Relaxed crystal structures

Li4Ti3O8 (C2/m), relaxed in r2SCANh:
{"group": "C2/m", "cell": {"a": 10.051, "b": 5.892, "c": 5.956, "beta": 126.47}, "sites": [["Li", "2a", 0, 0, 0], ["Li", "2d", 0, 0.5, 0.5], ["Li", "4e", 0.25, 0.25, 0], ["Ti", "2c", 0, 0, 0.5], ["Ti", "4f", 0.25, 0.25, 0.5], ["O", "4i", 0.2438, 0, 0.7247], ["O", "4i", 0.2494, 0, 0.2822], ["O", "8j", 0.0128, 0.2303, 0.2849]]}

LiCuO (I4/mmm), relaxed in r2SCANh:
{"group": "I4/mmm", "cell": {"a": 8.4, "c": 3.809}, "sites": [["Li", "8j", 0.1468, 0.5, 0], ["Cu", "8h", 0.1581, 0.1581, 0], ["O", "8i", 0.309, 0, 0]]}

Li3BiO4 (P42/mnm), relaxed in r2SCANh:
{"group": "P4_2/mnm", "cell": {"a": 8.68, "c": 4.211}, "sites": [["Bi", "4f", 0.1337, 0.1337, 0], ["Li", "4f", 0.3688, 0.3688, 0], ["Li", "8i", 0.6025, 0.1121, 0], ["O", "4g", 0.1115, 0.8885, 0], ["O", "4g", 0.3758, 0.6242, 0], ["O", "8i", 0.3663, 0.1208, 0]]}

Li3CuO3 (P42/mnm), relaxed in r2SCANh:
{"group": "P4_2/mnm", "cell": {"a": 8.645, "c": 3.543}, "sites": [["Cu", "4f", 0.1129, 0.1129, 0], ["Li", "4f", 0.332, 0.332, 0], ["Li", "8i", 0.6409, 0.1028, 0], ["O", "4g", 0.1012, 0.8988, 0], ["O", "8i", 0.3211, 0.112, 0]]}

LiTaO2 (P63/mmc), relaxed in r2SCANh:
{"group": "P6_3/mmc", "cell": {"a": 2.885, "c": 10.453}, "sites": [["Li", "2a", 0, 0, 0], ["Ta", "2d", "1/3", "2/3", 0.75], ["O", "4f", "1/3", "2/3", 0.1229]]}
